Relaxed structures: Pnnm CaBr2(010) on Pm-3m SrTiO3(110)

3 cells of CaBr2(010) on 4 of SrTiO3(110), with [101] along [001]; the film is strained by +4.0% and −3.4% in the plane and +0.1% along its normal. The learned potential PET-MAD placed the film on the substrate, for up to three pairs of terminations. DFT then relaxed up to 6 Å on each side of the interface, with the rest of the substrate held and the rest of the film rigid, and the same atoms of each slab alone.

The interface (36 Br, 18 Ca, 84 O, 28 Sr and 28 Ti atoms), relaxed in r2SCAN+rVV10:
194
Lattice="7.804 0 0 0 11.0365 0 0 0 53.76" pbc="T T F"
O 1.954 4.438 7.266
O 5.856 4.438 7.266
O 1.954 9.956 7.266
O 5.856 9.956 7.266
O 0.002 2.602 8.172
O 3.904 2.602 8.172
O 0.002 8.12 8.172
O 3.904 8.12 8.172
Sr 0.002 0.075 8.348
Sr 3.904 0.075 8.348
Ti 1.952 3.034 8.295
Ti 5.854 3.034 8.295
Sr 0.002 5.593 8.348
Sr 3.904 5.593 8.348
Ti 1.952 8.552 8.295
Ti 5.854 8.552 8.295
O 1.952 1.203 9.585
O 5.854 1.203 9.585
O 1.952 6.721 9.585
O 5.854 6.721 9.585
O 1.951 3.964 9.845
O 5.853 3.964 9.845
O 1.951 9.482 9.845
O 5.853 9.482 9.845
Ti 1.953 0.065 11.072
Ti 5.855 0.065 11.072
Sr 0.001 2.793 11.118
Sr 3.903 2.793 11.118
O 0 5.502 11.08
O 3.902 5.502 11.08
Ti 1.953 5.583 11.072
Ti 5.855 5.583 11.072
Sr 0.001 8.312 11.118
Sr 3.903 8.312 11.118
O 0 11.02 11.08
O 3.902 11.02 11.08
O 1.951 1.38 12.465
O 5.853 1.38 12.465
O 1.951 4.139 12.465
O 5.853 4.139 12.465
O 1.951 6.898 12.465
O 5.853 6.898 12.465
O 1.951 9.657 12.465
O 5.853 9.657 12.465
Sr 0 0 13.844
Sr 3.902 0 13.844
O 0 2.759 13.844
Ti 1.951 2.759 13.844
O 3.902 2.759 13.844
Ti 5.853 2.759 13.844
Sr 0 5.518 13.844
Sr 3.902 5.518 13.844
O 0 8.277 13.844
Ti 1.951 8.277 13.844
O 3.902 8.277 13.844
Ti 5.853 8.277 13.844
O 1.951 1.38 15.224
O 5.853 1.38 15.224
O 1.951 4.139 15.224
O 5.853 4.139 15.224
O 1.951 6.898 15.224
O 5.853 6.898 15.224
O 1.951 9.657 15.224
O 5.853 9.657 15.224
O 0 0 16.603
Ti 1.951 0 16.603
O 3.902 0 16.603
Ti 5.853 0 16.603
Sr 0 2.759 16.603
Sr 3.902 2.759 16.603
O 0 5.518 16.603
Ti 1.951 5.518 16.603
O 3.902 5.518 16.603
Ti 5.853 5.518 16.603
Sr 0 8.277 16.603
Sr 3.902 8.277 16.603
O 1.951 1.38 17.983
O 5.853 1.38 17.983
O 1.951 4.139 17.983
O 5.853 4.139 17.983
O 1.951 6.898 17.983
O 5.853 6.898 17.983
O 1.951 9.657 17.983
O 5.853 9.657 17.983
Sr 0 0 19.362
Sr 3.902 0 19.362
O 0 2.759 19.362
Ti 1.951 2.759 19.362
O 3.902 2.759 19.362
Ti 5.853 2.759 19.362
Sr 0 5.518 19.362
Sr 3.902 5.518 19.362
O 0 8.277 19.362
Ti 1.951 8.277 19.362
O 3.902 8.277 19.362
Ti 5.853 8.277 19.362
O 1.969 4.129 20.748
O 5.86 4.164 20.697
O 1.887 6.853 20.712
O 5.851 9.689 20.676
O 1.938 1.389 20.762
O 5.87 1.407 20.776
O 5.934 6.93 20.818
O 1.966 9.618 20.767
Sr 3.886 2.724 22.042
O 3.915 5.624 22.038
O 3.91 0.021 22.078
Ti 5.831 0.02 22.104
Sr 7.758 2.751 22.099
Ti 1.919 5.526 22.065
Sr 3.875 8.293 22.112
Sr 7.785 8.284 22.106
O 0.009 10.995 22.112
O 0.034 5.382 22.231
Ti 5.802 5.545 22.171
Ti 1.938 11.029 22.169
O 5.804 9.506 23.345
O 5.656 3.943 23.358
O 1.943 6.926 23.424
O 2.251 4.147 23.49
O 2.006 9.694 23.543
O 5.888 1.195 23.597
O 1.975 1.312 23.601
O 5.883 6.684 23.68
O 0.064 2.925 24.679
O 7.798 8.336 24.723
Sr 7.752 11.024 24.739
Ti 1.963 2.933 24.811
Ti 1.867 8.131 24.848
O 3.913 8.233 24.841
Sr 3.913 10.962 24.779
Ti 5.784 2.893 24.877
Sr 3.835 5.655 24.906
Ti 5.813 8.455 24.892
Sr 7.759 5.48 25.017
O 3.973 2.315 25.18
O 5.575 4.253 26.005
O 5.826 9.864 26.017
O 1.853 6.832 26.11
O 2.264 3.979 26.206
Br 1.773 9.983 26.943
Br 6.722 1.645 27.15
Br 6.162 7.002 27.183
Ca 4.043 3.295 27.522
Ca 1.38 7.039 28.226
Ca 6.067 10.061 28.255
Br 3.956 0.846 29.166
Br 1.929 4.525 29.414
Br 3.612 8.255 29.648
Br 5.664 4.404 29.934
Br 7.557 8.342 30.111
Br 0.163 0.678 30.26
Ca 0.14 3.27 31.372
Ca 2.617 10.622 31.382
Ca 5.405 6.868 31.457
Br 2.578 2.203 32.624
Br 7.781 5.882 32.624
Br 5.179 9.561 32.624
Br 6.481 2.204 33.703
Br 3.88 5.882 33.703
Br 1.278 9.561 33.703
Ca 4.016 3.219 34.888
Ca 1.415 6.898 34.888
Ca 6.618 10.577 34.888
Br 4.152 0.554 36.072
Br 1.55 4.233 36.072
Br 6.753 7.912 36.072
Br 0.249 0.551 37.157
Br 5.452 4.23 37.157
Br 2.851 7.909 37.157
Ca 0.115 3.218 38.341
Ca 5.317 6.896 38.341
Ca 2.716 10.575 38.341
Br 2.578 2.203 39.527
Br 7.781 5.882 39.527
Br 5.179 9.561 39.527
Br 6.481 2.204 40.606
Br 3.88 5.882 40.606
Br 1.278 9.561 40.606
Ca 4.021 3.223 41.779
Ca 1.42 6.902 41.779
Ca 6.623 10.581 41.779
Br 4.059 0.49 42.822
Br 1.458 4.169 42.822
Br 6.66 7.848 42.822
Br 0.111 0.454 44.164
Br 5.314 4.133 44.164
Br 2.712 7.812 44.164
Ca 0.175 3.26 45.173
Ca 5.378 6.938 45.173
Ca 2.776 10.617 45.173
Br 2.381 2.06 46.496
Br 7.584 5.739 46.496
Br 4.983 9.418 46.496

The strained slab of Pnnm CaBr2(010) alone (36 Br and 18 Ca atoms), relaxed in r2SCAN+rVV10:
54
Lattice="7.804 0 0 0 11.0365 0 0 0 33.6" pbc="T T F"
Br 6.285 2.062 6.919
Br 3.684 5.745 6.929
Br 1.082 9.423 6.927
Ca 4.072 3.26 8.245
Ca 1.47 6.938 8.248
Ca 6.672 10.615 8.245
Br 6.607 7.812 9.248
Br 4.009 0.455 9.251
Br 1.409 4.135 9.251
Br 0.152 0.486 10.595
Br 5.359 4.169 10.592
Br 2.76 7.848 10.593
Ca 0.111 3.215 11.632
Ca 5.315 6.896 11.636
Ca 2.713 10.574 11.634
Br 2.571 2.197 12.809
Br 7.774 5.876 12.809
Br 5.173 9.555 12.809
Br 6.474 2.197 13.888
Br 3.873 5.876 13.888
Br 1.272 9.555 13.888
Ca 4.01 3.213 15.072
Ca 1.408 6.892 15.072
Ca 6.611 10.571 15.072
Br 4.145 0.548 16.256
Br 1.544 4.227 16.256
Br 6.746 7.906 16.256
Br 0.243 0.545 17.342
Br 5.445 4.224 17.342
Br 2.844 7.903 17.342
Ca 0.108 3.212 18.526
Ca 5.311 6.89 18.526
Ca 2.709 10.569 18.526
Br 2.571 2.197 19.712
Br 7.774 5.876 19.712
Br 5.173 9.555 19.712
Br 6.474 2.197 20.79
Br 3.873 5.876 20.79
Br 1.272 9.555 20.79
Ca 4.015 3.217 21.963
Ca 1.413 6.896 21.963
Ca 6.616 10.575 21.963
Br 4.052 0.484 23.007
Br 1.451 4.163 23.007
Br 6.654 7.842 23.007
Br 0.104 0.448 24.349
Br 5.307 4.127 24.349
Br 2.705 7.806 24.349
Ca 0.168 3.254 25.357
Ca 5.371 6.933 25.357
Ca 2.77 10.611 25.357
Br 2.375 2.054 26.681
Br 7.577 5.733 26.681
Br 4.976 9.412 26.681
